Relaxed crystal structures

NaScIn2F6 (Fm-3m), relaxed in r2SCAN+rVV10:
{"group": "Fm-3m", "cell": {"a": 8.513}, "sites": [["Na", "4a", 0, 0, 0], ["In", "8c", 0.25, 0.25, 0.25], ["Sc", "4b", 0.5, 0.5, 0.5], ["F", "24e", 0.2634, 0, 0]]}

LiScIn2Cl6 (Fm-3m), relaxed in r2SCAN+rVV10:
{"group": "Fm-3m", "cell": {"a": 9.924}, "sites": [["Li", "4a", 0, 0, 0], ["In", "8c", 0.25, 0.25, 0.25], ["Sc", "4b", 0.5, 0.5, 0.5], ["Cl", "24e", 0.2515, 0, 0]]}

LiScIn2F6 (Fm-3m), relaxed in r2SCAN+rVV10:
{"group": "Fm-3m", "cell": {"a": 8.26}, "sites": [["Li", "4a", 0, 0, 0], ["In", "8c", 0.25, 0.25, 0.25], ["Sc", "4b", 0.5, 0.5, 0.5], ["F", "24e", 0.2546, 0, 0]]}

Cs2NaScH6 (Fm-3m), relaxed in r2SCAN+rVV10:
{"group": "Fm-3m", "cell": {"a": 8.93}, "sites": [["Na", "4a", 0, 0, 0], ["Cs", "8c", 0.25, 0.25, 0.25], ["Sc", "4b", 0.5, 0.5, 0.5], ["H", "24e", 0.2741, 0, 0]]}

Tl2AgScF6 (Fm-3m), relaxed in r2SCAN+rVV10:
{"group": "Fm-3m", "cell": {"a": 8.742}, "sites": [["Ag", "4a", 0, 0, 0], ["Tl", "8c", 0.25, 0.25, 0.25], ["Sc", "4b", 0.5, 0.5, 0.5], ["F", "24e", 0.271, 0, 0]]}

Pb2ScTaO6 (Fm-3m), relaxed in r2SCAN+rVV10:
{"group": "Fm-3m", "cell": {"a": 8.108}, "sites": [["Ta", "4a", 0, 0, 0], ["Pb", "8c", 0.25, 0.25, 0.25], ["Sc", "4b", 0.5, 0.5, 0.5], ["O", "24e", 0.244, 0, 0]]}
